Relaxed point defects in Ba3V4O13 (C2/c)

Each is one defect in a periodic cell, named by the atoms that it adds and removes. Nearby atoms may have rearranged, and its site needn't be the most stable one. Unless it was free, the lattice is the bulk crystal's, which may come from another functional.

Zr in place of one Ba atom (Ba17O78V24Zr, charge +2), loosely relaxed in r2SCAN:
120
Lattice="3.9701 0 -9.4421 -11.9928 0 -9.7776 7.9815 13.3176 0.1678" pbc="T T T"
O -2.874 7.487 -18.441
O -7.254 1.194 -17.668
V -2.45 8.841 -17.575
O -1.093 8.359 -16.502
Ba -4.459 3.013 -16.168
O -3.724 5.727 -15.937
V 0.359 8.794 -15.548
O 0.187 12.909 -15.327
O -7.249 2.62 -15.133
O -2.159 3.032 -14.797
O 0.877 7.38 -14.849
O -2.212 11.699 -14.64
O 0.129 10.102 -14.354
V -0.551 2.789 -14.341
V -3.552 6.163 -14.3
V -0.587 11.733 -14.27
O 4.096 12.349 -14.261
O -3.974 7.92 -14.134
O -1.948 5.877 -13.865
O -4.894 1.614 -13.794
O -4.59 5.213 -13.365
V -4.349 0.166 -13.166
O 3.434 9.708 -13.194
V -4.403 9.093 -12.906
O -0.38 3.316 -12.741
O -0.436 12.21 -12.67
Ba -7.434 1.531 -12.532
Ba 0.457 5.966 -12.493
O 2.38 4.008 -12.053
O 2.378 12.835 -12.128
O -3.028 0.606 -12.047
Ba -3.023 3.504 -11.989
O -5.644 8.509 -11.972
Ba -3.071 12.343 -11.985
O -8.453 3.968 -11.905
O -3.02 9.556 -11.874
Ba 4.966 7.959 -11.826
O -0.431 8.441 -11.821
O 7.529 12.83 -11.559
Ba 1.395 1.549 -11.469
Ba -6.503 5.985 -11.358
Ba 1.535 10.359 -11.302
O -5.679 3.288 -11.245
O 2.34 7.528 -11.056
V -1.735 0.157 -10.892
V -1.628 9.053 -10.852
O -1.509 5.191 -10.543
O -9.475 0.622 -10.355
O 6.469 9.694 -10.398
O -1.214 1.607 -10.261
O -1.011 10.438 -10.164
O -4.144 5.912 -9.994
V -10.717 1.626 -9.853
O 6.839 5.935 -9.906
O 3.822 10.296 -9.834
O -5.904 1.024 -9.666
V -5.488 2.794 -9.636
V -2.526 6.131 -9.572
O -2.057 7.88 -9.618
O 5.794 3.331 -9.465
O 5.763 12.365 -9.451
V 2.598 7.129 -9.427
V 5.424 10.58 -9.396
O -3.623 11.655 -9.394
O 1.002 2.928 -9.175
O -3.873 3.03 -9.22
O 2.429 5.325 -9.227
O 4.187 7.538 -9.056
V 10.687 11.845 -9.066
O 9.887 10.266 -8.793
O 1.177 11.756 -8.834
O -6.508 3.698 -8.627
O 1.531 7.999 -8.444
V 1.687 4.1 -8.237
V 1.633 13.227 -8.206
Ba -1.563 2.973 -7.876
O -2.356 5.656 -7.95
O 10.283 13.049 -7.858
O 5.624 10.125 -7.775
Ba -1.447 11.777 -7.821
O -7.68 0.533 -7.587
Ba 6.413 7.324 -7.558
O 0.486 4.76 -7.306
Ba -5.017 5.464 -7.221
O 2.926 3.24 -7.146
O -2.412 9.301 -7.123
Ba 2.981 9.816 -7.064
O 2.966 12.884 -7.055
O -2.335 0.483 -6.912
O 5.425 4.728 -6.915
O 8.241 9.243 -6.86
Zr 3.089 1.048 -6.676
O 0.87 1.381 -6.619
Ba -0.475 7.318 -6.647
O 0.322 10.052 -6.374
Ba 7.409 11.745 -6.245
V 4.185 4.035 -6.071
O -3.485 3.658 -5.911
V 4.32 13.207 -5.933
O 4.427 7.901 -5.754
O 4.781 11.74 -5.279
O 1.787 7.46 -5.131
O 3.531 5.201 -4.959
V 0.705 1.664 -4.943
O -4.074 1.027 -4.817
V 3.369 7.028 -4.764
V 0.506 10.567 -4.77
O 0.216 3.344 -4.648
O 2.354 1.358 -4.548
O -0.348 0.548 -4.272
O 2.108 10.292 -4.309
O -0.81 5.97 -4.215
O 7.045 10.527 -3.806
V -0.299 4.583 -3.467
O 3.633 7.446 -3.141
Ba 4.391 10.371 -2.814
O 0.979 5.091 -2.314
O 0.049 1.427 -1.187
V 2.296 4.567 -1.214
O 6.303 12.313 -1.182

Zr in place of one Ba atom (Ba17O78V24Zr, atomic moments summing to 1.9 μB), loosely relaxed in r2SCAN:
120
Lattice="3.9701 0 -9.4421 -11.9928 0 -9.7776 7.9815 13.3176 0.1678" pbc="T T T"
V -2.335 8.648 -17.768
O -6.332 1.094 -17.744
O -1.066 8.329 -16.529
Ba -4.309 2.927 -16.447
O -6.416 4.508 -16.191
O -3.636 5.665 -15.972
O 0.445 12.437 -15.52
V 0.297 8.767 -15.449
O -1.912 3.217 -15.047
O -2.151 11.854 -14.866
O 0.841 7.341 -14.797
O -7.577 2.454 -14.499
V -3.429 6.207 -14.375
O -3.822 7.986 -14.388
V -0.551 11.712 -14.383
O -0.081 9.974 -14.179
V 4.335 10.666 -14.07
O -4.316 1.846 -14.012
O -1.827 5.931 -13.917
O 3.587 12.275 -13.647
O -4.458 5.376 -13.327
O 3.394 9.495 -13.272
V -4.345 9.096 -13.131
V -4.648 0.558 -13.037
O -0.413 12.536 -12.868
O -0.346 3.233 -12.765
Zr -8.168 1.451 -12.731
Ba 0.536 5.937 -12.461
O -6.287 0.675 -12.447
O -5.61 8.454 -12.277
O -8.407 3.358 -11.96
Ba -2.907 3.613 -12.004
O 2.428 3.938 -12
O -3.012 9.526 -12.004
Ba -3.119 12.368 -12.018
Ba 4.977 7.864 -11.817
O -0.397 8.437 -11.762
O -3.394 0.69 -11.729
O 7.277 12.922 -11.69
Ba -6.388 5.934 -11.464
Ba 1.541 10.367 -11.424
Ba 1.366 1.507 -11.31
O -5.442 3.32 -11.273
O -9.316 0.9 -10.997
O 2.301 7.6 -10.997
V -1.895 0.203 -10.864
V -1.653 9.108 -10.915
O -1.379 5.338 -10.555
O 6.475 9.655 -10.412
O -1.119 10.583 -10.338
O -1.257 1.612 -10.204
O 3.935 1.373 -10.075
O -4.027 5.944 -10.039
O 3.805 10.245 -9.955
V -10.452 1.675 -9.882
V -5.376 2.821 -9.672
V -2.436 6.23 -9.573
O -2.093 8.026 -9.604
O -5.784 9.762 -9.592
O -5.751 1.041 -9.526
O 5.767 12.299 -9.454
O 5.847 3.398 -9.402
V 2.586 7.128 -9.389
V 5.392 10.523 -9.44
O 2.355 5.338 -9.27
V 10.449 11.547 -9.336
O -3.914 11.917 -9.272
O -3.817 3.131 -9.1
O 4.213 7.442 -9.061
O -6.725 7.182 -8.984
O 1.192 11.731 -9.046
O 1.239 2.774 -8.808
O -6.466 3.779 -8.791
O 1.567 7.983 -8.333
O 9.397 12.413 -8.332
V 1.703 13.11 -8.257
V 1.773 4.19 -8.067
O -2.269 5.752 -7.956
Ba -1.49 11.744 -7.864
Ba -1.446 2.939 -7.785
O 5.55 10.036 -7.821
Ba 6.465 7.193 -7.615
O -7.564 0.337 -7.519
Ba 2.984 0.87 -7.277
O 0.473 4.867 -7.285
Ba -4.912 5.376 -7.251
O 8.307 9.254 -7.249
O 3.01 12.604 -7.133
O -2.387 0.411 -7.043
O 2.988 3.635 -6.872
O -2.433 9.353 -6.929
Ba 2.963 9.779 -6.937
Ba -0.469 7.383 -6.476
Ba 7.44 11.723 -6.474
O 0.416 1.127 -6.333
O 0.3 10.347 -6.299
V 4.311 13.119 -6.016
O -3.221 3.673 -5.82
O 4.556 7.888 -5.727
V 4.236 3.969 -5.584
O 4.809 11.696 -5.298
O 1.898 7.519 -5.141
O -4.158 1.001 -4.997
V -4.385 2.8 -4.967
V 0.454 1.629 -4.728
O 0.129 3.368 -4.742
V 3.478 7.109 -4.671
O 3.718 5.323 -4.542
O 1.98 10.465 -4.181
O -0.791 6.029 -4.097
O 2.012 1.304 -4.019
O 7.143 10.553 -3.992
O -0.69 0.768 -3.847
V -0.286 4.563 -3.459
O 3.672 7.701 -3.096
Ba 4.393 10.421 -2.856
O 1.107 4.955 -2.447
O 6.235 12.051 -1.497
V 2.462 4.427 -1.341
O 3.035 5.869 -0.693

Zr in place of one Ba atom (Ba17O78V24Zr, charge +1, atomic moments summing to 0.9 μB), loosely relaxed in r2SCAN:
120
Lattice="3.9701 0 -9.4421 -11.9928 0 -9.7776 7.9815 13.3176 0.1678" pbc="T T T"
O -2.877 7.503 -18.438
O -7.208 1.179 -17.651
V -2.46 8.854 -17.556
O -1.094 8.36 -16.502
Ba -4.484 3.013 -16.196
O -3.717 5.725 -15.935
V 0.363 8.795 -15.541
O 0.186 12.884 -15.32
O -7.336 2.542 -15.18
O 0.868 7.362 -14.857
O -2.177 3.009 -14.795
O -2.221 11.67 -14.617
V -0.564 2.782 -14.349
V -3.554 6.154 -14.295
O 0.129 10.089 -14.324
V -0.591 11.721 -14.256
O 4.092 12.356 -14.26
O -3.968 7.91 -14.117
O -1.952 5.863 -13.854
O -4.907 1.623 -13.808
O -4.596 5.207 -13.362
V -4.353 0.182 -13.173
O 3.45 9.71 -13.192
V -4.404 9.088 -12.896
O -0.39 3.306 -12.75
O -0.429 12.203 -12.652
Ba -7.458 1.538 -12.563
Ba 0.481 5.963 -12.497
O -3.024 0.625 -12.063
O 2.382 12.849 -12.124
Ba -3.019 3.51 -11.992
O 2.358 4.005 -12.036
O -5.649 8.506 -11.965
Ba -3.07 12.36 -11.976
O -8.435 3.968 -11.902
O -3.028 9.55 -11.856
Ba 4.97 7.92 -11.839
O -0.437 8.437 -11.81
O 7.531 12.836 -11.573
Ba 1.418 1.56 -11.454
Ba -6.526 5.984 -11.36
Ba 1.531 10.363 -11.317
O -5.668 3.28 -11.241
O 2.334 7.559 -11.06
V -1.732 0.165 -10.907
V -1.631 9.051 -10.839
O -1.503 5.195 -10.546
O -9.462 0.605 -10.357
O 6.449 9.703 -10.422
O -1.213 1.608 -10.263
O -1.014 10.437 -10.156
O -4.139 5.912 -10.003
O 6.844 5.95 -9.909
V -10.698 1.618 -9.838
O 3.806 10.314 -9.829
O -5.89 1.019 -9.656
V -5.474 2.789 -9.634
V -2.522 6.128 -9.571
O -2.053 7.877 -9.601
O 5.83 3.314 -9.455
O 5.754 12.374 -9.471
V 2.589 7.147 -9.431
V 5.414 10.588 -9.409
O -3.623 11.653 -9.389
O -3.857 3.02 -9.227
O 0.968 2.957 -9.186
O 2.401 5.357 -9.247
O 4.181 7.551 -9.056
V 10.688 11.871 -9.038
O 1.171 11.753 -8.84
O 9.87 10.304 -8.747
O -6.489 3.697 -8.62
O 1.52 8.018 -8.447
V 1.675 4.117 -8.243
V 1.638 13.216 -8.205
O -2.357 5.646 -7.951
Ba -1.542 2.968 -7.859
O 5.626 10.133 -7.79
Ba -1.465 11.799 -7.813
O 10.321 13.084 -7.834
O -7.665 0.528 -7.574
Ba 6.403 7.307 -7.564
O 0.482 4.776 -7.293
O 2.93 3.254 -7.196
Ba -5.015 5.487 -7.22
O -2.405 9.325 -7.109
Ba 2.991 9.792 -7.056
O 2.978 12.858 -7.065
O -2.329 0.474 -6.924
O 5.45 4.734 -6.926
O 8.227 9.241 -6.834
Zr 3.128 1.105 -6.624
O 0.877 1.399 -6.613
Ba -0.467 7.315 -6.622
O 0.333 10.063 -6.373
Ba 7.435 11.755 -6.234
V 4.193 4.039 -6.09
O -3.508 3.659 -5.923
V 4.329 13.195 -5.942
O 4.445 7.908 -5.757
O 4.795 11.736 -5.279
O 1.802 7.473 -5.135
O 3.548 5.224 -4.951
V 0.692 1.648 -4.929
O -4.077 1.021 -4.837
V 3.387 7.028 -4.764
V 0.515 10.575 -4.77
O 0.218 3.321 -4.604
O 2.349 1.327 -4.532
O -0.373 0.525 -4.264
O 2.121 10.317 -4.314
O -0.794 5.99 -4.2
O 7.043 10.518 -3.8
V -0.31 4.584 -3.447
O 3.645 7.462 -3.138
Ba 4.388 10.365 -2.816
O 0.983 5.08 -2.293
O 0.056 1.432 -1.166
V 2.31 4.566 -1.207
O 6.299 12.329 -1.16

Zr in place of one Ba atom (Ba17O78V24Zr, charge +2), relaxed in HSE06:
120
Lattice="3.9701 0 -9.4421 -11.9928 0 -9.7776 7.9815 13.3176 0.1678" pbc="T T T"
O -2.868 7.523 -18.441
O -7.271 1.203 -17.687
V -2.449 8.851 -17.565
O -1.086 8.372 -16.508
Ba -4.445 3.006 -16.164
O -3.725 5.727 -15.912
V 0.365 8.799 -15.557
O 0.158 12.897 -15.351
O -7.247 2.633 -15.133
O -2.153 3.012 -14.798
O 0.874 7.407 -14.845
O -2.214 11.681 -14.617
V -0.555 2.787 -14.357
O 0.127 10.12 -14.389
V -3.545 6.16 -14.287
V -0.6 11.736 -14.283
O 4.092 12.339 -14.228
O -3.978 7.907 -14.101
O -1.953 5.882 -13.867
O -4.882 1.593 -13.794
O -4.564 5.218 -13.348
V -4.348 0.165 -13.155
O 3.462 9.719 -13.177
V -4.404 9.091 -12.899
O -0.38 3.312 -12.771
O -0.436 12.221 -12.703
Ba -7.429 1.546 -12.543
Ba 0.452 5.975 -12.492
O 2.388 4.017 -12.061
O 2.385 12.855 -12.122
O -3.023 0.599 -12.045
Ba -3.023 3.495 -11.995
O -5.643 8.53 -11.977
Ba -3.066 12.343 -11.966
O -8.454 3.979 -11.907
O -3.021 9.55 -11.872
Ba 4.964 7.946 -11.825
O -0.433 8.46 -11.817
O 7.534 12.848 -11.565
Ba 1.388 1.571 -11.459
Ba -6.501 5.998 -11.363
Ba 1.546 10.373 -11.306
O -5.678 3.283 -11.218
O 2.335 7.524 -11.025
V -1.722 0.159 -10.903
V -1.626 9.054 -10.859
O -1.542 5.201 -10.563
O -9.511 0.633 -10.374
O 6.442 9.707 -10.421
O -1.214 1.588 -10.258
O -1.018 10.424 -10.171
O -4.142 5.925 -9.998
V -10.734 1.633 -9.861
O 6.839 5.915 -9.912
O 3.828 10.316 -9.83
O -5.911 1.034 -9.629
V -5.48 2.793 -9.624
V -2.537 6.133 -9.586
O -2.05 7.871 -9.647
O 5.803 3.327 -9.494
O 5.78 12.359 -9.483
V 2.605 7.124 -9.413
V 5.421 10.584 -9.412
O -3.649 11.639 -9.394
O 1.003 2.943 -9.169
O -3.877 3.014 -9.223
O 2.418 5.328 -9.201
O 4.184 7.522 -9.061
V 10.681 11.847 -9.051
O 9.875 10.289 -8.757
O 1.181 11.779 -8.83
O -6.478 3.69 -8.61
O 1.558 7.983 -8.423
V 1.678 4.099 -8.232
V 1.631 13.227 -8.19
O -2.359 5.657 -7.978
Ba -1.576 2.965 -7.884
O 5.627 10.13 -7.805
Ba -1.449 11.764 -7.834
O 10.28 13.04 -7.841
O -7.675 0.513 -7.574
Ba 6.41 7.311 -7.559
O 0.481 4.744 -7.316
Ba -5.018 5.471 -7.22
O 2.919 3.246 -7.141
O -2.414 9.289 -7.122
Ba 2.986 9.814 -7.063
O 2.971 12.886 -7.055
O -2.335 0.464 -6.918
O 5.421 4.703 -6.907
O 8.251 9.231 -6.857
Zr 3.085 1.046 -6.688
O 0.857 1.372 -6.604
Ba -0.469 7.307 -6.646
O 0.325 10.055 -6.35
Ba 7.399 11.721 -6.222
V 4.189 4.028 -6.07
O -3.512 3.649 -5.932
V 4.328 13.205 -5.945
O 4.404 7.883 -5.769
O 4.779 11.76 -5.28
O 1.794 7.443 -5.126
O 3.541 5.201 -4.979
O -4.064 1.034 -4.852
V 0.723 1.668 -4.941
V 3.365 7.022 -4.772
V 0.513 10.566 -4.76
O 2.366 1.37 -4.571
O 0.224 3.333 -4.622
O 2.105 10.302 -4.314
O -0.304 0.567 -4.246
O -0.806 5.943 -4.22
O 7.051 10.51 -3.798
V -0.298 4.58 -3.463
O 3.638 7.443 -3.166
Ba 4.377 10.383 -2.816
O 0.984 5.08 -2.317
O 0.033 1.45 -1.176
V 2.305 4.565 -1.223
O 6.296 12.329 -1.14

Zr in place of one Ba atom (Ba17O78V24Zr, charge +1, atomic moments summing to 0.9 μB), loosely relaxed in HSE06:
120
Lattice="3.9701 0 -9.4421 -11.9928 0 -9.7776 7.9815 13.3176 0.1678" pbc="T T T"
O -2.864 7.573 -18.464
O -7.158 1.136 -17.685
V -2.465 8.875 -17.536
O -1.082 8.374 -16.504
Ba -4.478 3 -16.222
O -3.7 5.742 -15.916
V 0.374 8.788 -15.552
O -7.476 2.45 -15.273
O 0.159 12.857 -15.317
O -2.165 3.004 -14.804
O 0.876 7.384 -14.849
O -2.219 11.622 -14.577
V -0.563 2.782 -14.372
O 0.145 10.087 -14.369
V -3.536 6.152 -14.286
V -0.598 11.707 -14.264
O 4.066 12.347 -14.244
O -3.969 7.893 -14.067
O -1.946 5.872 -13.854
O -4.887 1.615 -13.83
O -4.562 5.206 -13.359
V -4.356 0.188 -13.179
O 3.478 9.73 -13.166
V -4.402 9.087 -12.879
O -0.379 3.301 -12.785
Ba -7.445 1.575 -12.66
O -0.418 12.187 -12.68
Ba 0.464 5.97 -12.484
O -3.024 0.613 -12.077
O 2.379 12.888 -12.138
Ba -3.016 3.495 -12.006
O 2.375 4.022 -12.031
Ba -3.068 12.349 -11.958
O -8.433 3.98 -11.909
O -5.64 8.534 -11.949
O -3.019 9.547 -11.855
Ba 4.958 7.924 -11.824
O -0.432 8.459 -11.811
O 7.53 12.853 -11.583
Ba 1.415 1.566 -11.421
Ba -6.518 6.008 -11.381
Ba 1.534 10.394 -11.313
O -5.671 3.276 -11.231
O 2.321 7.549 -11.035
V -1.729 0.164 -10.927
V -1.621 9.055 -10.847
O -1.547 5.214 -10.577
O -9.478 0.582 -10.391
O 6.413 9.715 -10.446
O -1.226 1.588 -10.271
O -1.012 10.419 -10.154
O -4.145 5.94 -10.002
V -10.68 1.595 -9.849
O 3.803 10.329 -9.816
O -5.879 1.031 -9.607
V -5.47 2.793 -9.636
V -2.538 6.136 -9.587
O -2.044 7.87 -9.635
O 5.763 12.364 -9.512
V 2.588 7.14 -9.421
V 5.405 10.59 -9.42
O -3.641 11.621 -9.389
O -3.864 3.023 -9.245
O 0.935 2.989 -9.194
O 2.375 5.361 -9.229
O 4.172 7.527 -9.064
V 10.691 11.901 -9.005
O 1.172 11.78 -8.845
O -6.463 3.699 -8.62
O 9.819 10.366 -8.646
O 1.544 8 -8.426
V 1.665 4.108 -8.244
V 1.641 13.215 -8.19
O -2.361 5.655 -7.982
Ba -1.555 2.968 -7.879
O 5.634 10.136 -7.818
Ba -1.49 11.809 -7.832
O 10.368 13.118 -7.839
O -7.655 0.509 -7.563
Ba 6.387 7.282 -7.546
O 0.489 4.745 -7.28
O 2.915 3.252 -7.248
Ba -5.015 5.482 -7.228
O -2.4 9.284 -7.11
Ba 2.99 9.799 -7.055
O 2.984 12.841 -7.067
O -2.326 0.45 -6.949
O 5.492 4.697 -6.932
O 8.23 9.189 -6.805
Zr 3.196 1.191 -6.58
O 0.861 1.392 -6.563
Ba -0.446 7.292 -6.627
O 0.323 10.061 -6.351
Ba 7.44 11.72 -6.216
V 4.189 4.133 -6.097
V 4.344 13.188 -5.965
O -3.528 3.657 -5.948
O 4.414 7.908 -5.757
O 4.805 11.754 -5.284
O 1.791 7.488 -5.108
O -4.07 1.031 -4.894
V 0.69 1.626 -4.905
O 3.541 5.278 -4.887
V 0.514 10.58 -4.767
V 3.367 7.057 -4.743
O 0.2 3.301 -4.568
O 2.3 1.296 -4.459
O -0.37 0.515 -4.258
O 2.114 10.352 -4.332
O -0.792 5.933 -4.196
O 7.05 10.495 -3.794
V -0.297 4.564 -3.43
O 3.637 7.513 -3.136
Ba 4.378 10.373 -2.822
O 0.984 5.052 -2.278
O 0.067 1.448 -1.154
V 2.328 4.542 -1.205
O 6.288 12.356 -1.11
O 2.889 5.901 -0.456
O 1.913 3.291 -0.036
